Relaxed structures: amorphous SiO2/HfO2 with an oxide layer of 50% Ba and 50% U

Each slab has the added oxide between SiO2 below and HfO2 above. Learned potentials melted, quenched and relaxed it. DFT then relaxed only its middle, for up to 12 steps.

A slab (Ba4Hf24O112Si24U4), relaxed in r2SCAN:
168
Lattice="10.5 0 0 0 10.5 0 0 0 30" pbc="T T F"
O 3.696 0.195 5.229
O 1.957 2.213 5.266
O 0.95 10.071 5.315
O 6.264 9.827 5.429
O 7.103 7.134 5.602
O 8.821 9.131 5.612
Si 2.177 0.62 5.689
O 6.562 4.452 5.697
O 9.173 5.46 5.692
O 1.336 4.87 5.783
O 0.394 7.495 5.944
O 3.919 3.954 6.041
Si 5.102 0.3 6.085
Si 2.313 3.588 6.133
Si 7.601 5.665 6.139
Si 7.304 8.705 6.057
Si 10.387 9.056 6.1
O 5.554 1.892 6.205
Si 0.138 5.901 6.293
Si 5.445 3.518 6.499
O 2.238 0.575 7.297
O 10.259 9.547 7.642
O 4.855 10.169 7.569
O 2.057 3.175 7.68
O 6.982 8.707 7.67
O 7.612 5.646 7.761
O 0.058 5.784 7.908
O 5.776 3.847 8.089
Si 1.889 1.726 8.365
Si 5.565 8.991 8.435
O 4.657 7.613 8.475
O 0.335 1.472 8.761
Si 6.919 4.729 8.893
Si 10.296 10.442 8.971
O 1.919 7.125 9.068
Si 0.81 5.941 9.338
Si 3.368 7.67 9.501
O 2.89 1.355 9.636
O 7.947 3.754 9.634
O 8.859 0.134 9.752
O 6.106 9.63 9.764
O 3.26 9.244 9.855
O 1.699 4.753 10.033
O 6.315 5.768 10.083
O 0.632 9.572 10.074
O 10.076 6.19 10.393
Si 3.215 0.138 10.677
O 3.959 6.825 10.722
Si 7.667 3.357 11.21
Si 5.464 6.534 11.242
Si 8.642 0.528 11.327
Si 5.978 9.623 11.334
O 8.662 2.11 11.524
O 4.63 0.064 11.565
O 6.18 3.067 11.563
Si 1.904 4.4 11.631
Si 0.749 9.746 11.692
Si 9.677 5.518 11.833
O 6.004 8.04 11.771
O 2.102 0.128 11.862
O 7.276 10.356 11.949
O 8.309 4.658 12.037
O 2.522 3.042 12.105
O 0.355 4.484 12.223
O 9.893 10.459 12.206
O 2.613 5.611 12.485
O 5.24 5.737 12.641
O 0.967 8.416 12.565
O 9.55 6.702 12.918
Ba 4.639 2.245 13.262
Si 3.843 5.901 13.513
Si 0.2 7.561 13.723
O 3.828 7.326 14.296
O 6.738 2.379 14.64
O 9.513 2.56 14.578
O 1.144 6.61 14.623
Ba 1.323 3.748 14.707
O 3.727 4.898 14.79
O 9.898 8.358 14.875
U 8.158 3.814 14.98
Ba 6.714 8.057 15.044
O 5.222 0.042 15.235
O 6.951 5.188 15.216
O 9.672 5.082 15.685
O 7.747 10.319 16.021
Ba 10.212 0.192 16.263
U 3.07 6.647 16.312
U 6.357 1.095 16.408
Hf 10.233 6.839 16.454
O 1.714 5.415 16.738
O 4.622 7.683 16.816
O 1.315 2.31 16.908
O 4.957 2.362 16.923
O 8.035 2.551 16.895
O 8.472 7.6 16.949
O 1.458 8.027 16.921
O 3.162 3.996 18.645
O 10.056 3.958 18.639
O 10.278 6.636 18.583
O 6.53 9.251 18.593
O 6.574 1.412 18.746
O 10.023 1.405 18.699
O 3.125 6.68 18.653
O 10.096 9.206 18.683
O 3.096 1.47 18.798
U 1.351 2.766 18.777
O 6.561 3.943 18.77
O 6.529 6.745 18.832
O 3.111 9.203 18.796
Hf 8.225 8.027 18.908
Hf 4.848 2.801 19.017
Hf 8.298 2.805 18.97
Hf 4.859 8.06 19.046
Hf 1.359 8.119 19.066
Hf 10.083 5.395 20.213
Hf 3.111 0.116 20.288
Hf 6.589 0.102 20.275
Hf 10.032 0.106 20.262
Hf 3.118 5.381 20.251
Hf 6.59 5.352 20.255
O 1.348 4.244 20.394
O 8.3 9.5 20.439
O 4.814 4.271 20.522
O 8.37 4.277 20.458
O 4.876 9.496 20.535
O 1.314 9.557 20.53
O 8.44 6.798 20.61
O 4.853 1.545 20.692
O 8.323 1.55 20.678
O 1.299 1.576 20.653
O 1.361 6.792 20.676
O 4.755 6.808 20.695
O 3.082 0.41 22.365
O 6.586 0.41 22.365
O 10.085 0.41 22.366
O 3.089 5.661 22.365
O 6.591 5.66 22.362
O 10.087 5.659 22.364
O 3.09 2.938 22.565
O 6.592 2.939 22.562
O 10.09 2.938 22.563
O 3.089 8.189 22.559
O 6.588 8.188 22.557
O 10.089 8.188 22.559
Hf 4.842 1.828 22.849
Hf 1.339 7.077 22.846
Hf 4.838 7.077 22.845
Hf 8.339 7.076 22.844
Hf 1.338 1.826 22.851
Hf 8.339 1.826 22.851
Hf 6.592 4.415 23.949
Hf 3.088 9.664 23.95
Hf 6.588 9.661 23.948
Hf 10.087 9.662 23.95
Hf 3.091 4.412 23.951
Hf 10.089 4.412 23.951
O 1.336 0.458 24.323
O 4.836 0.459 24.321
O 8.337 0.459 24.326
O 1.34 5.707 24.32
O 4.842 5.708 24.319
O 8.339 5.711 24.322
O 1.339 3.266 24.379
O 4.843 3.268 24.376
O 8.34 3.269 24.376
O 1.338 8.517 24.372
O 4.839 8.517 24.372
O 8.336 8.518 24.369

A slab (Ba4Hf24O112Si24U4), relaxed in r2SCAN:
168
Lattice="10.5 0 0 0 10.5 0 0 0 30" pbc="T T F"
O 8.274 3.358 5.175
O 6.327 1.685 5.256
O 5.627 4.313 5.49
O 10.084 5.055 5.584
O 4.597 10.316 5.616
O 1.891 0.118 5.715
Si 6.782 3.162 5.747
O 0.167 2.249 5.889
Si 9.652 3.538 6.031
O 1.067 7.062 6.037
O 9.786 10.264 6.016
O 9.02 7.674 6.056
O 7.184 9.766 6.119
Si 5.993 0.391 6.184
O 3.303 5.57 6.332
O 3.271 8.268 6.256
Si 3.222 9.884 6.337
Si 0.534 0.724 6.419
Si 10.114 6.482 6.394
Si 8.67 9.215 6.547
Si 2.508 6.942 6.749
Si 4.653 4.762 6.756
O 6.888 3.154 7.375
O 4.352 3.371 7.593
O 9.363 3.619 7.614
O 5.704 0.952 7.708
O 5.41 5.811 7.722
O 3.261 10.345 7.889
O 0.81 0.624 8.048
O 9.987 6.098 7.986
Si 5.638 2.513 8.181
O 8.748 9.251 8.168
O 2.224 7.022 8.341
Si 9.175 4.836 8.653
O 6.569 7.898 8.666
Si 2.168 0.381 8.938
O 7.698 5.417 8.917
Si 6.348 6.304 8.922
Si 7.675 8.883 9.312
O 5.896 2.837 9.718
O 1.796 9.458 9.738
O 2.678 1.599 9.8
Si 2.025 7.834 9.784
O 9.825 4.263 10.004
O 7.021 10.173 10.052
O 5.621 6.111 10.345
O 8.393 7.974 10.448
O 0.754 7.142 10.557
O 3.236 7.636 10.883
Si 2.648 2.223 11.315
Si 5.717 2.866 11.312
O 1.579 3.44 11.277
Si 10.459 3.755 11.425
O 4.14 2.82 11.594
Si 6.572 10.467 11.607
O 6.667 1.631 11.85
Si 5.879 5.864 11.906
Si 8.186 7.972 12.047
O 5.074 10.126 11.972
O 6.24 4.254 12.062
Si 0.404 6.676 12.07
O 9.724 2.571 12.162
O 10.405 5.175 12.281
O 2.367 1.063 12.37
O 7.692 9.5 12.438
O 7.121 6.791 12.453
Si 3.322 7.421 12.499
O 9.691 7.673 12.624
O 4.527 6.29 12.725
O 1.802 6.832 12.957
Ba 0.161 10.46 13.245
O 3.511 8.627 13.533
U 4.06 0.306 13.922
Ba 7.94 2.68 14.119
O 4.079 2.146 14.332
O 6.064 0.497 14.455
O 2.245 0.304 14.92
O 10.079 1.542 15.004
O 0.371 8.248 15.091
Ba 1.657 3.052 15.469
O 0.039 5.296 15.543
O 8.24 10.346 15.571
O 7.711 4.619 15.728
U 1.37 6.877 15.735
O 2.694 5.557 15.961
Ba 5.549 5.95 16.15
O 4.439 10.193 16.125
O 6.451 8.418 16.351
U 6.517 10.299 16.544
Hf 9.606 0.799 16.777
Hf 2.546 10.349 16.944
Hf 9.002 5.162 17.038
O 2.778 8.106 16.966
O 6.935 2.022 17.131
O 0.591 10.17 17.084
O 10.105 2.685 17.362
O 2.845 1.782 17.475
O 10.465 6.78 17.596
O 7.655 6.398 17.75
O 8.041 10.343 18.161
O 5.026 6.596 18.584
O 4.93 3.932 18.709
O 8.539 4.039 18.743
Hf 3.459 7.928 18.905
O 5.327 9.029 18.881
O 3.1 10.016 18.855
U 6.821 2.845 18.996
O 1.602 3.615 19.076
Si 10.43 7.477 19.096
Hf 6.89 7.638 19.136
O 1.298 8.369 19.248
Hf 3.38 2.538 19.258
O 8.979 8.24 19.314
O 5.328 1.418 19.351
Hf 10.163 2.741 19.393
O 0.205 0.83 19.638
O 8.332 1.722 19.97
O 0.11 6.241 20.1
O 3.109 6.322 20.174
Hf 8.749 10.159 20.303
Hf 4.959 5.329 20.37
Hf 1.629 10.108 20.467
Hf 4.876 10.279 20.46
Hf 1.558 5.019 20.594
O 6.529 6.529 20.647
O 3.119 1.129 20.673
O 6.509 3.705 20.749
O 6.895 9.434 20.791
O 3.429 3.882 20.946
O 3.423 8.915 20.97
O 10.499 3.714 21.053
O 10.361 9.283 21.097
O 1.605 5.035 22.628
O 5.107 5.039 22.629
O 8.598 5.04 22.63
O 1.605 10.284 22.623
O 5.106 10.288 22.624
O 8.597 10.288 22.624
O 1.608 2.509 22.818
O 5.11 2.511 22.824
O 8.608 2.512 22.822
O 1.608 7.758 22.82
O 5.108 7.761 22.824
O 8.607 7.761 22.822
Hf 3.358 3.624 23.11
Hf 6.858 3.629 23.113
Hf 10.358 3.624 23.11
Hf 3.359 8.873 23.107
Hf 6.857 8.878 23.11
Hf 10.358 8.873 23.106
Hf 1.608 1.037 24.206
Hf 5.109 1.038 24.209
Hf 8.607 1.039 24.208
Hf 1.608 6.287 24.21
Hf 5.109 6.289 24.214
Hf 8.606 6.29 24.213
O 3.357 2.184 24.636
O 6.859 2.186 24.636
O 10.359 2.184 24.635
O 3.358 4.993 24.583
O 6.855 4.995 24.591
O 10.357 4.994 24.581
O 3.357 7.436 24.637
O 6.859 7.437 24.638
O 10.359 7.436 24.636
O 3.357 10.243 24.578
O 6.856 10.245 24.586
O 10.355 10.243 24.576

A slab (Ba4Hf24O112Si24U4), relaxed in r2SCAN:
168
Lattice="10.5 0 0 0 10.5 0 0 0 31" pbc="T T F"
O 10.432 10.447 5.459
O 2.629 0.649 5.56
O 0.204 5.222 5.557
O 7.85 9.579 5.582
O 0.784 2.546 5.738
O 2.8 4.302 5.677
O 8.093 5.905 5.748
O 5.471 4.987 5.789
O 6.049 7.687 5.941
O 9.876 7.841 5.911
Si 1.084 0.961 6.041
O 5.212 10.276 5.956
Si 1.238 4.073 6.138
Si 9.383 9.387 6.152
O 4.524 2.376 6.272
Si 6.55 6.152 6.255
Si 9.622 6.257 6.258
Si 6.425 9.243 6.34
Si 4.026 0.804 6.428
Si 4.257 4.004 6.372
O 1.032 0.646 7.628
O 1.184 4.244 7.75
O 6.723 6.075 7.85
O 9.28 9.691 7.757
O 4.113 4.438 7.929
O 9.85 6.064 7.876
O 6.734 9.429 7.942
O 3.598 0.367 7.962
Si 8.024 10.09 8.706
Si 2.177 0.593 8.751
O 7.815 1.216 8.796
Si 0.467 5.274 8.77
O 5.628 2.714 9.076
Si 6.291 6.485 9.3
Si 4.731 4.029 9.363
O 1.609 6.237 9.431
O 2.256 2.002 9.506
O 5.224 7.684 9.539
Si 6.846 2 9.916
O 1.923 9.989 9.91
O 10.386 4.404 10.011
O 5.648 5.182 9.996
O 7.683 6.803 10.044
O 8.044 9.512 10.185
O 3.634 3.838 10.536
O 7.7 3.123 10.753
Si 2.808 2.506 10.932
O 6.17 1.02 11.014
Si 1.867 6.702 10.975
Si 4.763 7.952 11.085
O 0.941 7.976 11.231
O 3.405 7.081 11.328
Si 1.217 9.568 11.329
O 4.571 9.503 11.396
O 10.219 10.218 11.358
Si 0.472 4.172 11.51
Si 7.528 6.907 11.636
Si 8.753 9.58 11.625
O 3.718 1.477 11.738
O 1.485 2.933 11.769
O 1.291 5.512 11.948
Si 4.98 0.465 12.001
O 6.007 7.386 12.012
O 8.643 7.982 12.132
Si 8.028 3.848 12.182
O 7.697 5.441 12.251
O 9.685 3.799 12.414
O 1.988 9.891 12.693
O 8.018 10.306 12.825
O 7.421 3.206 13.487
O 5.276 0.364 13.581
O 10.161 9.483 14.079
Ba 9.344 1.66 14.229
O 8.865 6.813 14.476
U 8.405 8.654 14.605
O 1.781 1.182 14.804
O 6.426 8.247 14.905
U 1.672 9.805 14.88
Ba 6.625 5.246 15.042
O 1.577 8.001 15.152
O 3.773 9.373 15.419
O 7.523 10.498 15.443
U 5.523 10.146 15.653
Ba 0.54 5.691 15.894
O 0.034 0.145 16.357
O 0.117 3.117 16.483
O 4.855 1.393 16.605
O 8.836 8.402 16.682
O 8.513 5.305 16.76
O 5.939 3.738 16.85
O 3.188 3.524 17.064
U 1.369 1.883 17.201
Si 4.697 2.868 17.309
O 2.434 0.449 17.446
O 5.548 9.13 17.528
Hf 9.387 10.054 17.944
O 2.847 6.263 18.025
O 0.012 6.744 18.045
Hf 8.495 6.751 18.039
O 7.623 0.566 18.195
O 6.462 6.575 18.413
Ba 8.119 3.169 18.476
Hf 4.558 7.363 18.453
O 10.247 1.3 18.703
O 3.006 8.726 18.917
O 4.628 2.857 18.962
O 1.782 2.719 19.134
Hf 3.004 4.466 19.182
O 8.215 8.715 19.176
O 0.181 9.203 19.272
Hf 1.358 7.452 19.362
Hf 6.532 9.949 19.467
O 8.462 5.493 19.763
O 4.549 5.742 19.818
O 1.296 5.304 19.92
O 5.314 8.331 20.094
O 5.001 0.539 20.352
Hf 0.591 1.647 20.61
Hf 6.47 5.853 20.553
O 6.433 3.827 20.682
Hf 3.62 9.35 20.727
O 9.946 3.271 20.834
O 10.377 7.272 20.911
Hf 9.287 8.972 20.948
Hf 4.973 2.507 20.978
Hf 10.128 5.231 20.997
O 3.328 3.632 21.126
O 2.525 7.622 21.103
O 7.574 10.403 21.095
O 2.317 0.381 21.152
O 10.023 0.258 21.388
O 7.751 7.419 21.388
O 6.065 5.839 22.645
O 0.86 5.427 22.706
O 5.925 9.252 22.651
O 0.972 2.096 22.802
O 6.193 2.12 22.91
O 3.458 5.624 22.912
O 0.901 8.995 22.88
O 3.381 9.086 22.853
O 3.398 1.968 22.998
Hf 7.385 0.281 23.146
Hf 2.558 3.832 23.14
Hf 2.269 0.282 23.222
O 8.653 5.324 23.202
Hf 2.351 7.286 23.158
Hf 7.594 7.151 23.329
O 8.629 9.176 23.373
O 8.704 1.692 23.798
Hf 7.505 3.63 24.288
Hf 4.868 9.059 24.267
Hf 10.232 5.51 24.386
Hf 4.987 5.76 24.421
Hf 10.29 8.851 24.424
Hf 4.92 1.873 24.52
Hf 10.465 2.173 24.519
O 4.144 3.837 24.59
O 6.163 0.096 24.715
O 1.228 3.836 24.665
O 1.038 7.262 24.728
O 6.216 7.589 24.703
O 3.613 0.219 24.829
O 9.098 7.202 24.847
O 3.724 7.377 24.756
O 0.636 0.247 24.872
O 9.315 3.782 25.228
O 6.676 5.115 25.207
O 6.446 2.563 25.527

A slab (Ba4Hf24O112Si24U4), relaxed in r2SCAN:
168
Lattice="10.5 0 0 0 10.5 0 0 0 30" pbc="T T F"
O 8.019 7.15 5.204
O 6.321 9.27 5.309
O 5.318 6.712 5.455
O 4.869 4.063 5.596
O 8.17 0.663 5.659
O 5.598 1.404 5.831
Si 6.573 7.713 5.782
O 0.346 6.641 5.851
O 3.066 2.214 6.009
Si 6.651 0.181 6.096
O 2.818 5.676 6.102
O 0.367 1.914 6.247
Si 4.449 5.534 6.196
Si 9.285 6.987 6.242
Si 4.62 2.615 6.329
O 8.524 3.012 6.428
Si 9.27 1.555 6.524
O 1.88 10.378 6.574
Si 1.857 1.486 6.806
Si 1.638 6.504 6.853
O 9.398 8.479 6.894
O 8.886 5.684 7.125
O 2.342 7.92 7.173
O 6.735 7.722 7.401
Si 8.494 4.187 7.541
O 6.513 10.289 7.694
O 9.37 0.597 7.847
O 4.791 5.529 7.791
Si 1.972 9.331 7.807
O 4.869 2.918 7.93
O 7.057 4.287 8.241
Si 9.541 9.507 8.15
O 1.124 5.967 8.319
O 2.27 1.735 8.394
Si 6.81 8.898 8.511
O 9.59 3.572 8.569
Si 5.484 4.293 8.586
O 0.569 9.319 8.644
O 3.149 9.835 8.799
O 8.333 9.117 9.175
Si 2.835 0.757 9.587
O 5.823 8.657 9.721
Si 1.088 5.66 9.877
Si 9.897 4.136 10.107
O 5.219 4.261 10.128
O 1.044 4.034 10.229
O 9.957 5.787 10.218
O 4.073 1.411 10.392
O 2.239 6.517 10.521
O 1.712 0.423 10.725
O 5.989 6.362 11.09
Si 5.577 7.881 11.131
O 8.993 3.501 11.297
Ba 8.619 0.77 11.532
O 4.019 8.061 11.539
Si 5.406 4.793 11.681
Si 3.072 6.792 11.888
Si 4.284 1.826 11.973
O 6.429 8.765 12.217
O 4.912 3.23 12.274
O 3.99 5.499 12.31
Si 1.703 0.511 12.365
O 5.312 0.647 12.523
O 6.872 4.609 12.466
O 2.822 1.687 12.726
O 0.174 0.549 12.801
Si 8.295 3.986 12.799
O 2.012 6.981 13.054
O 2.436 9.805 13.22
Si 6.022 9.909 13.282
O 8.239 2.548 13.564
O 9.219 5.004 13.623
O 7.495 10.334 13.849
O 1.551 4.252 14.343
O 5.067 9.415 14.515
Ba 10.237 8.85 14.722
U 2.573 5.72 14.77
O 4.178 6.622 14.909
O 5.891 1.952 15.045
Si 9.358 5.73 15.115
O 8.351 6.975 15.239
U 3.189 10.147 15.159
O 0.359 6.333 15.292
U 7.684 1.407 15.418
O 1.557 0.431 15.49
O 2.206 8.324 15.502
O 3.698 3.851 15.738
O 9.414 0.939 15.925
O 9.09 4.534 16.241
Ba 0.885 2.904 16.539
Ba 6.197 7.546 16.454
O 3.634 1.386 16.825
U 5.073 3.119 16.821
O 6.18 4.83 16.798
O 6.894 10.428 16.779
O 2.569 5.905 17.03
O 7.147 2.565 17.224
O 3.68 9.375 17.151
Hf 2.252 7.899 17.512
O 0.529 9.062 17.606
Hf 7.981 4.582 17.955
O 8.183 6.443 18.547
O 4.471 4.029 18.615
O 4.384 6.928 18.613
Hf 3.566 0.279 18.68
Hf 6.904 0.271 18.745
O 5.191 1.617 18.742
O 1.519 0.982 18.805
O 1.602 3.771 18.832
O 8.714 1.211 18.873
Hf 10.246 10.336 18.893
O 1.412 6.745 18.993
O 8.187 9.218 19.019
O 9.373 3.754 19.074
Hf 2.916 5.282 19.101
O 5.311 9.605 19.341
O 2.76 8.99 19.576
O 6.86 3.807 19.846
Hf 8.538 7.559 20.114
Hf 4.808 7.874 20.236
Hf 1.696 2.469 20.303
Hf 8.509 2.594 20.381
Hf 5.088 2.917 20.357
O 10.317 9.109 20.39
O 3.374 1.255 20.625
Hf 1.357 7.857 20.591
O 6.787 1.37 20.747
O 3.273 3.793 20.719
O 6.656 7.16 20.74
O 10.342 1.628 20.812
O 3.199 6.617 20.845
O 10.197 6.598 20.861
O 1.508 4.801 22.41
O 5.003 4.803 22.413
O 8.513 4.805 22.412
O 1.503 10.052 22.405
O 5.013 10.053 22.406
O 8.508 10.055 22.405
O 1.512 2.08 22.593
O 5.006 2.081 22.598
O 8.509 2.08 22.598
O 1.509 7.326 22.603
O 5.008 7.329 22.6
O 8.506 7.329 22.601
Hf 3.258 0.963 22.884
Hf 6.758 0.963 22.886
Hf 10.26 0.961 22.885
Hf 3.258 6.21 22.895
Hf 6.757 6.213 22.892
Hf 10.257 6.21 22.895
Hf 1.51 3.545 23.991
Hf 5.007 3.546 23.993
Hf 8.511 3.546 23.991
Hf 1.508 8.796 23.989
Hf 5.009 8.797 23.989
Hf 8.508 8.8 23.99
O 3.258 2.393 24.418
O 6.758 2.399 24.414
O 10.261 2.396 24.412
O 3.254 4.836 24.369
O 6.758 4.839 24.363
O 10.262 4.838 24.369
O 3.26 7.646 24.421
O 6.756 7.649 24.418
O 10.256 7.649 24.418
O 3.255 10.087 24.352
O 6.76 10.092 24.361
O 10.257 10.09 24.36

A slab (Ba4Hf24O112Si24U4), relaxed in r2SCAN:
168
Lattice="10.5 0 0 0 10.5 0 0 0 30" pbc="T T F"
O 5.676 0.878 5.159
O 5.989 3.707 5.291
O 4.788 8.552 5.375
O 7.83 5.786 5.566
O 5.156 6.067 5.921
Si 5.959 2.256 6.041
O -0.001 6.681 6.014
Si 5.198 10.013 5.978
Si 6.423 5.077 6.067
O 2.629 6.923 6.053
Si 4.192 7.309 6.281
O 2.158 2.069 6.435
O 1.403 4.589 6.43
Si 8.938 6.659 6.421
O 8.448 8.192 6.414
O 8.978 0.225 6.649
O 3.774 10.405 6.647
O 7.445 2.252 6.664
Si 1.363 6.176 6.753
O 10.113 2.678 6.957
O 6.44 9.789 6.999
O 4.737 2.256 7.141
Si 1.163 3.161 7.117
Si 3.377 1.341 7.231
Si 8.029 9.513 7.207
Si 8.837 1.728 7.261
O 6.666 4.734 7.661
O 8.926 6.031 7.932
O 4.245 7.67 7.878
O 1.363 6.406 8.381
O 6.693 7.176 8.502
Si 7.486 5.762 8.615
O 2.813 1.052 8.728
O 1.645 3.34 8.672
O 8.263 9.516 8.817
O 8.643 1.626 8.869
Si 5.213 7.354 9.119
Si 7.84 0.418 9.62
Si 2.615 2.422 9.664
O 6.312 0.889 9.839
Si 1.399 6.979 9.886
O 4.719 6.077 9.97
O 1.874 8.459 10.014
O 4.187 2.67 10.057
O 7.624 5.097 10.078
O 5.37 8.6 10.143
O 10.392 6.727 10.497
Si 5.068 1.44 10.81
O 2.326 6.008 10.896
O 8.492 0.256 11.121
O 1.832 2.456 11.117
O 4.145 0.288 11.342
Si 3.855 6.066 11.356
Si 7.392 5.481 11.641
O 6.707 6.917 11.639
Si 5.692 8.16 11.655
Ba 1.975 9.918 11.889
Si 9.858 6.927 11.988
O 5.781 2.246 12.055
O 9.127 8.383 12.07
O 4.266 7.5 12.212
O 4.314 4.856 12.27
O 8.864 5.683 12.329
Si 8.197 9.679 12.311
O 6.587 9.279 12.428
O 6.731 4.35 12.525
Si 2.03 2.834 12.746
Ba 8.84 2.519 12.854
Si 5.144 3.546 12.883
O 1.321 4.295 13.119
O 0.535 6.863 13.09
O 3.574 2.763 13.248
O 1.191 1.705 13.524
O 8.447 10.411 13.7
Si 1.2 5.676 13.996
O 3.099 9.19 14.281
O 6.027 7.245 14.396
O 5.558 3.554 14.512
O 2.6 6.279 14.499
O 9.069 8.024 14.93
U 4.131 7.72 14.995
U 7.443 8.768 15.176
O 0.226 5.415 15.302
O 8.929 2.903 15.37
O 5.704 9.429 15.462
Ba 2.711 1.085 15.571
O 7.573 5.306 16.108
O 4.718 5.973 16.232
O 7.695 0.29 16.263
O 0.111 0.289 16.43
U 5.813 4.349 16.396
Hf 9.413 4.533 16.431
O 3.6 8.467 16.795
U 9.086 1.375 16.906
O 4.12 3.276 16.966
O 0.105 2.916 17.235
O 7.838 8.107 17.175
O 7.151 2.912 17.331
Ba 0.265 8.345 17.557
O 9.388 4.945 18.519
O 2.27 7.182 18.632
O 5.614 4.677 18.72
O 2.144 9.892 18.686
O 5.544 9.927 18.745
O 8.816 10.152 18.651
O 5.477 7.399 18.779
Hf 3.684 3.531 18.944
O 1.948 4.625 18.874
Hf 3.697 8.527 18.872
Hf 7.12 8.645 18.91
O 8.947 2.303 19.057
O 2.304 2.12 19.252
Hf 0.43 3.264 19.257
Hf 7.04 3.138 19.4
O 5.152 2.22 19.547
O 0.171 7.049 20.212
O 7.506 7.055 20.169
Hf 1.842 0.393 20.343
Hf 2.008 6.126 20.28
Hf 5.511 6.073 20.309
Hf 5.598 0.478 20.432
Hf 9.056 0.619 20.409
Hf 9.144 5.885 20.36
O 0.27 1.753 20.576
O 3.789 7.198 20.626
O 7.268 1.686 20.743
O 3.866 4.611 20.727
O 7.291 4.56 20.797
O 7.258 9.701 20.808
O 3.759 10.022 20.791
O 0.212 4.509 20.866
O 0.207 9.8 20.86
O 2.021 0.459 22.495
O 5.521 0.463 22.496
O 9.014 0.464 22.496
O 2.022 5.709 22.494
O 5.52 5.712 22.494
O 9.013 5.713 22.495
O 2.026 3.183 22.686
O 5.526 3.186 22.692
O 9.025 3.188 22.692
O 2.026 8.434 22.688
O 5.527 8.437 22.692
O 9.024 8.438 22.692
Hf 0.276 4.3 22.979
Hf 3.775 4.301 22.979
Hf 7.274 4.303 22.982
Hf 0.276 9.55 22.979
Hf 3.777 9.55 22.98
Hf 7.274 9.553 22.983
Hf 2.026 1.714 24.079
Hf 5.525 1.715 24.082
Hf 9.024 1.717 24.081
Hf 2.026 6.963 24.077
Hf 5.526 6.963 24.081
Hf 9.024 6.966 24.08
O 0.272 0.421 24.449
O 0.272 5.671 24.447
O 3.776 0.421 24.451
O 7.271 0.424 24.456
O 0.278 2.862 24.505
O 3.773 2.862 24.506
O 7.277 2.865 24.507
O 3.775 5.67 24.45
O 7.27 5.673 24.454
O 0.278 8.111 24.505
O 3.775 8.112 24.506
O 7.277 8.115 24.508
